Relaxed structures from a DFT study of an As dangling bond (backed by two Ga) near the interface of Al2O3 on As-terminated GaAs(001)

They can include metastable forms and reference structures, such as a clean host or a free molecule. Learned potentials proposed many of the starting structures, and made any amorphous part.

A reaction's end (Al56As56Ga48H4O78), relaxed in r2SCAN:
242
Lattice="11.3358 0 0 0 11.3358 0 -0.0883 -0.3394 31.3893" pbc="T T T"
As 9.629 3.471 0.054
As 3.639 3.531 0.272
As 1.127 6.534 0.275
As 7.542 7.309 0.315
As 0.874 0.403 0.384
H 0.06 5.477 0.511
As 10.325 10.023 0.556
As 4.857 10.154 0.74
As 6.566 0.589 0.925
Ga 8.579 5.282 1.405
Ga 11.164 2.52 1.631
Ga 2.706 5.272 1.7
Ga 5.382 2.679 1.761
Ga 0.038 8.068 1.817
Ga 5.899 8.179 1.881
Ga 2.758 11.019 1.892
Ga 8.578 10.941 2.085
As 7.076 3.971 3.013
As 4.239 6.74 3.057
As 9.843 6.678 3.13
As 1.319 3.85 3.163
As 4.128 1.165 3.292
As 9.939 1.161 3.303
As 1.443 9.484 3.257
As 7.147 9.537 3.458
Ga 5.652 5.327 4.505
Ga 8.413 2.571 4.587
Ga 11.274 5.293 4.569
Ga 2.869 8.069 4.626
Ga 0.005 10.97 4.641
Ga 2.715 2.542 4.692
Ga 8.55 8.042 4.725
Ga 5.61 11.037 4.673
As 7.054 1.118 6.041
As 4.231 3.948 6.006
As 9.857 3.923 6.041
As 1.397 6.679 6.013
As 4.218 9.557 6.044
As 1.376 1.052 6.089
As 7.031 6.679 6.054
As 9.941 9.544 6.063
Ga 5.624 2.525 7.446
Ga 8.485 10.987 7.435
Ga 11.268 2.476 7.458
Ga 2.813 5.311 7.466
Ga 8.455 5.301 7.488
Ga 0.018 8.12 7.452
Ga 5.644 8.149 7.453
Ga 2.811 10.971 7.484
As 4.234 1.083 8.866
As 9.88 1.055 8.89
As 1.38 3.88 8.867
As 7.041 3.896 8.903
As 4.224 6.743 8.881
As 9.897 6.733 8.862
As 1.404 9.532 8.885
As 7.066 9.57 8.857
Ga 2.8 2.473 10.298
Ga 8.459 2.472 10.308
Ga 5.647 5.346 10.307
Ga 11.292 5.298 10.279
Ga 2.809 8.133 10.32
Ga 8.474 8.141 10.28
Ga -0.028 10.94 10.282
Ga 5.67 11.015 10.276
As 1.389 1.018 11.687
As 7.078 1.056 11.748
As 4.223 3.928 11.698
As 9.843 3.928 11.708
As 1.381 6.685 11.712
As 7.078 6.741 11.744
As 9.872 9.541 11.708
As 4.246 9.593 11.672
Ga 11.24 2.429 13.025
Ga 5.691 2.571 13.105
Ga 11.242 8.058 13.096
Ga 5.672 8.23 13.097
Ga 2.849 10.974 13.123
Ga 2.798 5.292 13.165
Ga 8.445 5.309 13.233
Ga 8.516 10.969 13.181
As 1.374 3.727 14.44
As 1.351 9.491 14.43
As 4.287 1.142 14.493
As 4.285 6.801 14.512
As 9.902 1.1 14.552
As 7.089 9.531 14.621
As 7.045 3.877 14.686
As 9.912 6.687 14.661
Ga 6.055 0.065 15.848
Ga 11.21 4.972 15.901
Ga 2.678 8.046 15.872
Ga 0.043 10.961 15.866
Ga 2.837 2.458 16
Ga 5.491 5.277 16.026
Ga 8.567 8.178 16.14
Ga 8.454 2.381 16.183
H 4.281 10.546 16.193
As 1.891 5.971 17.024
As 9.575 10.102 17.146
As 3.335 10.092 17.303
As 1.7 0.645 17.404
As 10.112 3.558 17.515
As 3.738 4.279 17.456
As 7.043 6.668 17.499
As 6.767 1.337 17.711
H 1.426 6.295 18.428
Al 8.694 5.197 18.596
Al 10.055 9.836 19.41
Al 4.247 10.28 19.557
O 9.732 6.117 19.687
Al 6.397 7.392 19.717
O 10.909 8.324 19.971
O 5.059 8.733 19.998
O 5.276 0.286 20.13
O 8.431 10.138 20.108
Al 7.298 0.154 20.178
O 8.183 4.347 20.163
O 2.237 7.5 20.232
O 2.564 10.314 20.181
O 2.712 1.992 20.254
Al 1.463 0.58 20.425
O 5.466 3.269 20.436
Al 1.187 9.074 20.411
O 0.061 10.654 20.423
O 5.129 6.264 20.45
O 8.28 1.616 20.564
Al 4.434 1.814 20.559
O 0.253 1.972 20.618
O 0.353 4.639 20.621
Al 3.943 7.554 20.708
Al 7.234 3.065 20.793
O 2.841 4.693 20.808
Al 1.544 5.92 20.785
O 7.743 7.759 20.782
Al 1.531 3.275 20.941
Al 9.885 4.765 20.928
Al 9.588 7.427 20.918
Al 4.591 4.71 21.143
Al 9.981 1.673 21.299
Al 7.874 9.269 21.837
O 9.704 3.285 22.08
O 9.603 8.911 22.149
O 7.211 10.942 22.084
O 9.739 6.067 22.172
O 1.066 9.06 22.184
O 1.773 0.624 22.287
O 4.382 1.728 22.34
O 3.769 7.728 22.442
Al 10.93 10.127 22.395
O 10.151 0.413 22.508
O 1.329 6.376 22.508
O 7.006 2.918 22.58
O 1.484 3.45 22.888
O 4.848 4.556 22.86
O 4.146 10.255 22.934
Al 3.411 0.406 23.018
Al 2.077 7.917 23.028
O 6.687 8.541 23.159
Al 4.947 8.825 23.264
Al 5.446 2.622 23.436
Al 8.56 3.078 23.413
Al 1.345 1.805 23.573
Al 7.509 0.237 23.717
Al 1.313 5.065 23.7
Al 9.536 5.946 23.896
O 8.631 1.562 24.224
O 11.199 10.334 24.2
O 6.009 0.944 24.352
O 8.49 4.524 24.369
Al 10.04 0.422 24.53
O 2.745 1.139 24.499
O 8.754 7.403 24.458
O -0.034 1.809 24.613
Al 4.607 5.072 24.592
O 11.101 5.377 24.645
O 2.759 5.619 24.589
O 8.649 10.429 24.552
O 2.065 8.492 24.682
Al 6.749 7.679 24.811
O 4.961 3.332 24.947
O 4.932 8.25 24.934
O 6.289 5.948 25.028
Al 9.12 8.906 25.333
Al 0.782 9.529 25.408
Al 7.503 4.905 25.84
Al 3.495 9.008 25.81
O 4.254 10.603 25.948
Al 5.619 0.374 25.989
Al 2.86 0.555 26.186
O 7.574 8.533 26.262
O 10.729 8.756 26.295
Al -0.018 1.994 26.392
Al 2.733 6.04 26.379
O 1.912 10.36 26.406
O 10.3 0.525 26.507
O 4.15 5.046 26.488
Al 10.825 5.127 26.475
O 8.998 5.631 26.613
Al 4.735 3.393 26.723
O 4.465 1.524 26.836
O 1.709 1.881 26.821
O 6.991 0.069 26.931
O 10.619 3.476 26.968
O 6.561 3.842 26.963
O 1.136 5.621 26.965
O 3.174 7.688 26.97
Al 7.712 8.407 27.987
Al 11.116 8.689 28.111
Al 10.33 0.323 28.277
O 3.762 3.159 28.424
Al 8.839 5.664 28.392
O 7.422 6.741 28.491
Al 6.944 0.143 28.647
Al 1.727 2.368 28.567
O 9.406 8.605 28.622
Al 4.448 1.403 28.745
O 11.205 1.779 28.732
Al 6.819 3.576 28.736
O 10.553 5.521 28.684
O 1.044 7.627 28.686
O 0.194 10.347 28.667
Al 2.965 7.714 28.764
O 8.49 4.027 28.88
Al 1.049 5.746 28.905
O 5.143 -0.233 28.997
O 6.241 1.936 28.993
O 8.803 0.017 29.118
O 2.663 0.896 29.068
Al 10.545 3.545 29.073
O 1.069 3.903 29.149
O 2.914 5.903 29.077
O 7.106 9.537 29.226
O 4.846 7.794 29.294
O 5.667 4.863 29.397
O 2.948 9.435 29.377
Al 3.909 4.495 29.633
Al 1.753 10.75 29.554
Al 6.109 6.573 29.743
Al 4.765 9.552 29.739
Al 8.799 9.73 29.96
H 6.856 0.416 30.858

A reaction's end (Al56As56Ga48H4O78), relaxed in HSE06:
242
Lattice="11.3358 0 0 0 11.3358 0 -0.0883 -0.3394 31.3893" pbc="T T T"
As 9.625 3.476 0.03
As 3.628 3.526 0.26
As 1.107 6.514 0.254
As 7.555 7.339 0.302
As 0.864 0.403 0.377
H 0.044 5.461 0.517
As 10.333 10.038 0.551
As 4.86 10.163 0.74
As 6.56 0.587 0.917
Ga 8.584 5.298 1.384
Ga 11.165 2.539 1.617
Ga 5.382 2.688 1.748
Ga 2.708 5.281 1.683
Ga 0.039 8.072 1.795
Ga 5.901 8.182 1.874
Ga 2.754 11.026 1.884
Ga 8.577 10.948 2.077
As 7.079 3.984 2.993
As 4.238 6.746 3.044
As 1.322 3.86 3.149
As 9.842 6.687 3.114
As 1.439 9.488 3.243
As 4.128 1.173 3.277
As 9.943 1.173 3.288
As 7.144 9.546 3.448
Ga 5.653 5.334 4.495
Ga 8.413 2.582 4.574
Ga 11.273 5.303 4.559
Ga 2.87 8.079 4.617
Ga 0.004 10.978 4.63
Ga 2.714 2.549 4.684
Ga 8.551 8.05 4.716
Ga 5.606 11.046 4.661
As 7.054 1.127 6.027
As 9.856 3.933 6.031
As 4.229 3.958 5.998
As 1.396 6.69 6.002
As 7.029 6.688 6.046
As 4.216 9.569 6.039
As 1.374 1.061 6.081
As 9.938 9.556 6.056
Ga 5.623 2.531 7.437
Ga 0.02 8.133 7.446
Ga 8.48 10.999 7.432
Ga 11.267 2.487 7.453
Ga 2.812 5.325 7.462
Ga 8.454 5.311 7.483
Ga 5.645 8.161 7.451
Ga 2.807 10.982 7.484
As 4.236 1.093 8.863
As 9.874 1.069 8.886
As 1.378 3.893 8.864
As 7.038 3.902 8.894
As 9.899 6.746 8.857
As 4.22 6.76 8.879
As 1.396 9.547 8.886
As 7.066 9.581 8.861
Ga 2.805 2.488 10.294
Ga 8.454 2.485 10.31
Ga 11.293 5.314 10.281
Ga 5.642 5.352 10.296
Ga 2.808 8.155 10.325
Ga 8.486 8.156 10.284
Ga 5.665 11.024 10.285
Ga 11.294 10.954 10.287
As 1.388 1.034 11.676
As 4.225 3.941 11.699
As 9.837 3.947 11.713
As 1.38 6.705 11.715
As 7.085 6.74 11.726
As 4.236 9.613 11.69
As 9.864 9.561 11.734
As 7.082 1.066 11.755
Ga 11.247 2.448 13.013
Ga 5.683 2.567 13.106
Ga 11.256 8.085 13.113
Ga 5.685 8.222 13.074
Ga 2.829 11.008 13.144
Ga 2.799 5.311 13.166
Ga 8.444 5.331 13.245
Ga 8.488 10.978 13.22
As 1.353 3.769 14.439
As 4.255 1.19 14.491
As 4.294 6.814 14.494
As 1.376 9.494 14.463
As 9.949 1.091 14.55
As 7.032 9.54 14.624
As 7.034 3.887 14.69
As 9.899 6.732 14.674
Ga 11.22 5.038 15.909
Ga 2.829 8.175 15.91
Ga 0.105 10.971 15.914
Ga 5.657 11.134 15.914
Ga 2.791 2.496 15.994
Ga 5.488 5.313 16.023
Ga 8.533 2.43 16.096
Ga 8.533 8.228 16.136
As 1.927 6.064 16.996
As 3.686 10.205 17.153
As 9.549 10.174 17.152
As 1.856 0.604 17.403
As 3.691 4.355 17.431
As 10.131 3.589 17.514
As 7.051 6.681 17.512
As 7.033 1.022 17.56
H 5.937 2.109 17.736
H 1.468 6.333 18.411
Al 8.703 5.206 18.598
Al 10.031 9.841 19.419
Al 4.231 10.255 19.502
O 9.736 6.111 19.704
Al 6.389 7.388 19.731
O 10.892 8.332 19.959
O 5.054 8.72 20.011
O 5.299 0.28 20.096
O 8.402 10.13 20.125
O 8.188 4.335 20.159
O 2.226 7.48 20.249
O 2.564 10.299 20.179
Al 7.268 0.128 20.281
O 2.724 1.983 20.275
Al 1.477 0.564 20.418
O 5.477 3.24 20.43
Al 1.181 9.068 20.403
O 0.057 10.649 20.424
O 5.121 6.252 20.463
O 8.258 1.599 20.567
Al 4.44 1.788 20.581
O 0.258 1.957 20.615
O 0.357 4.627 20.634
Al 3.935 7.546 20.711
Al 7.248 3.065 20.817
O 2.842 4.673 20.822
Al 1.551 5.9 20.809
O 7.739 7.745 20.797
Al 9.887 4.759 20.931
Al 9.588 7.421 20.925
Al 1.531 3.259 20.953
Al 4.592 4.689 21.142
Al 9.984 1.659 21.292
Al 7.87 9.241 21.858
O 9.692 3.267 22.069
O 9.602 8.903 22.148
O 7.206 10.921 22.117
O 9.739 6.056 22.182
O 1.056 9.046 22.176
O 1.776 0.617 22.289
O 4.4 1.695 22.352
O 3.767 7.72 22.445
Al 10.93 10.122 22.386
O 10.146 0.403 22.503
O 1.33 6.363 22.524
O 7.011 2.905 22.593
O 1.476 3.439 22.898
O 4.85 4.519 22.858
Al 3.406 0.389 23.027
Al 2.074 7.911 23.02
O 4.138 10.24 22.96
O 6.682 8.528 23.17
Al 4.941 8.811 23.273
Al 5.45 2.61 23.444
Al 8.567 3.061 23.418
Al 1.345 1.793 23.574
Al 7.518 0.227 23.745
Al 1.31 5.053 23.713
Al 9.538 5.932 23.907
O 8.641 1.549 24.23
O 11.203 10.327 24.191
O 6.019 0.936 24.364
O 8.488 4.509 24.366
Al 10.049 0.408 24.534
O 2.742 1.132 24.499
O 8.756 7.392 24.46
O -0.03 1.794 24.616
Al 4.606 5.051 24.591
O 2.765 5.595 24.59
O 8.659 10.418 24.56
O 11.1 5.363 24.658
O 2.062 8.48 24.675
Al 6.744 7.669 24.819
O 4.933 8.245 24.942
O 4.969 3.32 24.952
O 6.287 5.937 25.018
Al 9.122 8.891 25.335
Al 0.782 9.518 25.398
Al 7.498 4.894 25.833
Al 3.486 9.007 25.805
Al 5.613 0.368 25.996
O 4.252 10.599 25.951
Al 2.861 0.544 26.184
O 7.581 8.521 26.262
O 10.732 8.751 26.289
Al -0.014 1.979 26.395
Al 2.741 6.031 26.377
O 1.92 10.342 26.389
O 10.308 0.514 26.508
O 4.157 5.037 26.479
Al 10.827 5.117 26.498
O 8.99 5.611 26.601
Al 4.741 3.387 26.727
O 4.462 1.517 26.834
O 1.711 1.862 26.823
O 6.985 0.06 26.929
O 10.626 3.46 26.971
O 6.56 3.839 26.963
O 1.148 5.609 26.958
O 3.175 7.682 26.963
Al 7.722 8.404 27.987
Al 11.122 8.686 28.106
Al 10.334 0.313 28.276
O 3.781 3.157 28.416
Al 8.834 5.651 28.377
O 7.43 6.74 28.487
Al 6.945 0.133 28.642
Al 1.723 2.353 28.566
O 10.556 5.513 28.634
O 9.414 8.605 28.617
Al 4.453 1.401 28.741
O 11.212 1.767 28.728
Al 6.814 3.576 28.735
O 1.047 7.62 28.675
O 0.201 10.34 28.663
Al 2.967 7.71 28.755
O 8.481 4.027 28.88
Al 1.056 5.739 28.891
O 5.146 -0.236 28.998
O 6.243 1.931 28.985
O 8.807 0.013 29.111
O 2.669 0.893 29.069
Al 10.556 3.536 29.058
O 1.073 3.895 29.135
O 2.918 5.901 29.068
O 7.117 9.537 29.216
O 4.844 7.796 29.292
O 5.671 4.869 29.402
O 2.945 9.43 29.375
Al 3.913 4.493 29.626
Al 1.755 10.748 29.556
Al 6.115 6.58 29.739
Al 4.756 9.551 29.74
Al 8.803 9.728 29.955
H 6.847 0.417 30.851

A reaction's end (Al56As56Ga48H4O78), relaxed in HSE06:
242
Lattice="11.3358 0 0 0 11.3358 0 -0.0883 -0.3394 31.3893" pbc="T T T"
As 9.63 3.488 0.04
As 3.627 3.535 0.267
As 1.115 6.526 0.258
As 7.561 7.355 0.3
As 0.869 0.41 0.377
H 0.053 5.473 0.527
As 10.336 10.046 0.554
As 4.866 10.173 0.74
As 6.565 0.598 0.917
Ga 8.596 5.316 1.384
Ga 11.176 2.551 1.619
Ga 5.389 2.701 1.744
Ga 2.717 5.296 1.686
Ga 0.048 8.087 1.796
Ga 5.911 8.199 1.875
Ga 2.764 11.04 1.882
Ga 8.585 10.963 2.077
As 7.086 4.001 2.989
As 4.248 6.763 3.045
As 9.852 6.705 3.119
As 1.332 3.876 3.154
As 1.45 9.503 3.242
As 4.137 1.188 3.278
As 9.952 1.187 3.289
As 7.153 9.564 3.452
Ga 5.665 5.351 4.492
Ga 8.422 2.603 4.566
Ga 11.284 5.321 4.561
Ga 2.882 8.098 4.615
Ga 0.018 10.995 4.626
Ga 2.727 2.567 4.684
Ga 8.563 8.071 4.718
Ga 5.617 11.067 4.663
As 7.065 1.155 6.027
As 9.864 3.949 6.03
As 4.242 3.979 5.999
As 1.409 6.712 6.003
As 7.04 6.707 6.045
As 4.226 9.588 6.039
As 1.387 1.077 6.081
As 9.955 9.578 6.057
Ga 11.276 2.503 7.446
Ga 5.636 2.558 7.439
Ga 0.036 8.156 7.447
Ga 5.658 8.182 7.446
Ga 8.501 11.033 7.422
Ga 2.827 5.349 7.46
Ga 8.467 5.332 7.479
Ga 2.822 11.002 7.485
As 1.386 3.913 8.85
As 7.087 9.612 8.84
As 4.25 1.117 8.864
As 9.892 1.093 8.897
As 7.051 3.931 8.901
As 4.234 6.784 8.881
As 9.914 6.765 8.853
As 1.411 9.571 8.893
Ga 2.8 2.508 10.282
Ga 8.473 2.519 10.314
Ga -0.024 5.333 10.271
Ga 5.657 5.383 10.303
Ga 2.827 8.182 10.328
Ga 8.502 8.193 10.259
Ga -0.025 10.974 10.3
Ga 5.698 11.051 10.269
As 1.397 1.062 11.69
As 4.218 3.964 11.682
As 9.853 3.986 11.723
As 1.395 6.719 11.707
As 7.093 6.813 11.717
As 4.274 9.647 11.674
As 9.878 9.564 11.736
As 7.115 1.084 11.755
Ga 11.264 2.493 13.032
Ga 5.649 2.55 13.058
Ga 11.27 8.082 13.117
Ga 5.701 8.281 13.105
Ga 2.889 11.046 13.128
Ga 2.813 5.34 13.168
Ga 8.496 5.451 13.207
Ga 8.513 10.98 13.225
As 1.386 3.785 14.449
As 1.471 9.464 14.389
As 10.007 1.058 14.547
As 4.301 1.198 14.523
As 6.892 4.101 14.522
As 4.298 6.855 14.495
As 9.927 6.764 14.743
As 7.018 9.637 14.67
H 7.77 3.238 15.392
Ga 0.285 10.987 15.789
Ga 11.203 4.948 15.948
Ga 2.837 8.18 15.928
Ga 2.841 2.52 16.002
Ga 5.696 -0.099 16.08
Ga 5.462 5.409 16.073
Ga 8.516 8.334 16.131
Ga 8.95 1.489 16.774
As 1.903 6.064 16.992
As 9.782 10.234 17.143
As 3.691 10.207 17.158
As 1.894 0.629 17.384
As 3.699 4.382 17.454
As 7.106 6.692 17.512
As 10.216 3.481 17.626
As 6.766 1.268 17.795
H 1.476 6.379 18.404
Al 8.695 5.115 18.598
Al 10.038 9.852 19.451
Al 4.19 10.229 19.517
O 9.716 6.073 19.68
Al 6.365 7.366 19.727
O 10.873 8.315 19.926
O 5.021 8.685 19.994
Al 7.262 0.127 20.145
O 8.399 10.107 20.073
O 5.199 0.229 20.155
O 8.162 4.306 20.163
O 2.517 10.269 20.174
O 2.689 1.958 20.284
O 2.205 7.451 20.256
O 5.438 3.222 20.442
Al 1.159 9.036 20.411
Al 1.461 0.539 20.474
O 5.109 6.224 20.458
O 0.039 10.631 20.462
O 8.286 1.569 20.575
Al 4.408 1.763 20.584
O 0.246 1.928 20.65
O 0.346 4.61 20.655
Al 3.917 7.512 20.712
Al 7.217 3.007 20.767
O 2.83 4.652 20.833
Al 1.54 5.874 20.831
O 7.719 7.733 20.779
Al 9.873 4.73 20.928
Al 9.562 7.397 20.897
Al 1.513 3.238 20.963
Al 4.581 4.666 21.152
Al 9.971 1.641 21.322
Al 7.852 9.24 21.826
O 9.692 3.259 22.082
O 9.583 8.888 22.117
O 7.2 10.908 22.072
O 9.722 6.044 22.164
O 1.031 9.011 22.183
O 1.772 0.585 22.32
O 4.367 1.7 22.363
O 3.757 7.701 22.444
Al 10.91 10.093 22.401
O 10.142 0.381 22.529
O 1.324 6.345 22.539
O 6.993 2.882 22.563
O 1.47 3.419 22.911
O 4.842 4.514 22.868
Al 2.068 7.894 23.03
O 4.105 10.213 22.991
Al 3.412 0.38 23.05
O 6.673 8.513 23.157
Al 4.935 8.793 23.27
Al 5.44 2.609 23.432
Al 8.538 3.054 23.401
Al 1.341 1.775 23.59
Al 7.501 0.214 23.701
Al 1.306 5.033 23.722
Al 9.528 5.919 23.891
O 8.62 1.54 24.214
O 11.168 10.283 24.207
O 6.004 0.911 24.347
O 8.473 4.5 24.357
Al 10.025 0.394 24.527
O 2.74 1.127 24.518
O 8.758 7.383 24.453
O 8.635 10.409 24.549
O -0.04 1.766 24.624
Al 4.607 5.042 24.599
O 2.759 5.58 24.599
O 11.088 5.345 24.652
O 2.056 8.465 24.683
Al 6.747 7.662 24.811
O 4.932 8.232 24.941
O 4.99 3.312 24.956
O 6.285 5.932 25.023
Al 9.123 8.889 25.323
Al 0.775 9.498 25.409
Al 7.493 4.884 25.83
Al 3.488 8.992 25.803
Al 5.612 0.355 25.987
O 4.247 10.585 25.966
Al 2.855 0.53 26.197
O 7.584 8.511 26.257
O 10.725 8.734 26.303
Al -0.027 1.96 26.398
Al 2.737 6.018 26.382
O 1.909 10.332 26.395
O 10.288 0.502 26.52
O 4.153 5.023 26.483
Al 10.821 5.101 26.484
O 8.99 5.596 26.6
Al 4.746 3.374 26.728
O 4.461 1.506 26.833
O 1.697 1.846 26.834
O 6.979 0.052 26.93
O 10.625 3.449 26.976
O 6.561 3.835 26.97
O 1.138 5.6 26.957
O 3.174 7.67 26.966
Al 7.722 8.396 27.982
Al 11.115 8.676 28.114
Al 10.323 0.301 28.287
O 3.792 3.149 28.419
Al 8.833 5.64 28.375
O 7.43 6.731 28.486
Al 6.939 0.126 28.641
Al 1.704 2.337 28.574
O 10.552 5.503 28.649
O 9.408 8.596 28.629
Al 4.453 1.395 28.737
O 11.197 1.757 28.744
Al 6.813 3.568 28.739
O 1.044 7.611 28.68
O 0.195 10.331 28.672
Al 2.962 7.701 28.757
O 8.482 4.016 28.885
Al 1.051 5.728 28.886
O 5.143 -0.241 29.004
O 6.244 1.924 28.989
O 8.795 -0.001 29.123
O 2.666 0.887 29.074
Al 10.548 3.533 29.059
O 1.069 3.885 29.139
O 2.913 5.89 29.064
O 7.104 9.522 29.214
O 4.84 7.785 29.3
O 5.674 4.864 29.412
O 2.945 9.422 29.379
Al 3.915 4.487 29.623
Al 1.755 10.739 29.555
Al 6.117 6.576 29.74
Al 4.76 9.542 29.737
Al 8.787 9.711 29.965
H 6.851 0.43 30.851
